Relaxed point defects in NbOsSi (Pnma)

Each is one defect in a periodic cell, named by the atoms that it adds and removes. Nearby atoms may have rearranged, and its site needn't be the most stable one. Unless it was free, the lattice is the bulk crystal's, which may come from another functional.

One Os vacancy (Nb16Os15Si16), relaxed in r2SCAN:
47
Lattice="-6.3199 0 7.2694 -6.3199 0 -7.2694 6.3199 -7.791 0" pbc="T T T"
Si -1.298 -6.817 -6.433
Nb -3.269 -4.947 -5.954
Nb -6.473 -0.948 -4.961
Si -4.562 -2.918 -4.566
Os -2.211 -6.817 -4.097
Os -2.18 -2.936 -4.079
Os -4.135 -4.845 -3.18
Os -4.131 -0.978 -3.196
Si -1.743 -4.878 -2.723
Si -8.063 -0.965 -2.723
Si -1.758 -0.987 -2.75
Nb 0.123 -6.817 -2.319
Nb -6.16 -2.995 -2.335
Nb 0.16 -2.849 -2.335
Nb -3.088 -6.817 -1.315
Nb 3.265 -6.817 -1.311
Nb -3.045 -2.943 -1.321
Si 1.413 -4.837 -0.901
Si -4.907 -1.006 -0.901
Si -4.925 -5.019 -0.82
Si -11.245 -0.824 -0.82
Os -7.317 -4.852 -0.44
Os -0.948 -4.847 -0.447
Os -7.268 -0.997 -0.447
Os -0.997 -0.992 -0.44
Os 0.983 -6.817 0.443
Os -5.339 -2.992 0.434
Os 0.981 -2.851 0.434
Si -1.427 -6.817 0.837
Si -7.746 -2.904 0.916
Si -1.426 -2.939 0.916
Nb -3.263 -4.924 1.334
Nb -9.583 -0.919 1.334
Nb -3.269 -0.896 1.316
Nb -6.473 -4.895 2.308
Nb -0.121 -4.906 2.32
Nb -6.441 -0.937 2.32
Si -4.645 -6.817 2.729
Si -4.562 -2.925 2.704
Si 1.715 -6.817 2.795
Os -2.205 -6.817 3.178
Os -2.18 -2.907 3.19
Os -4.131 -4.865 4.073
Os -4.135 -0.998 4.089
Si -1.758 -4.856 4.52
Nb 0.043 -6.817 4.983
Nb -3.045 -2.9 5.948
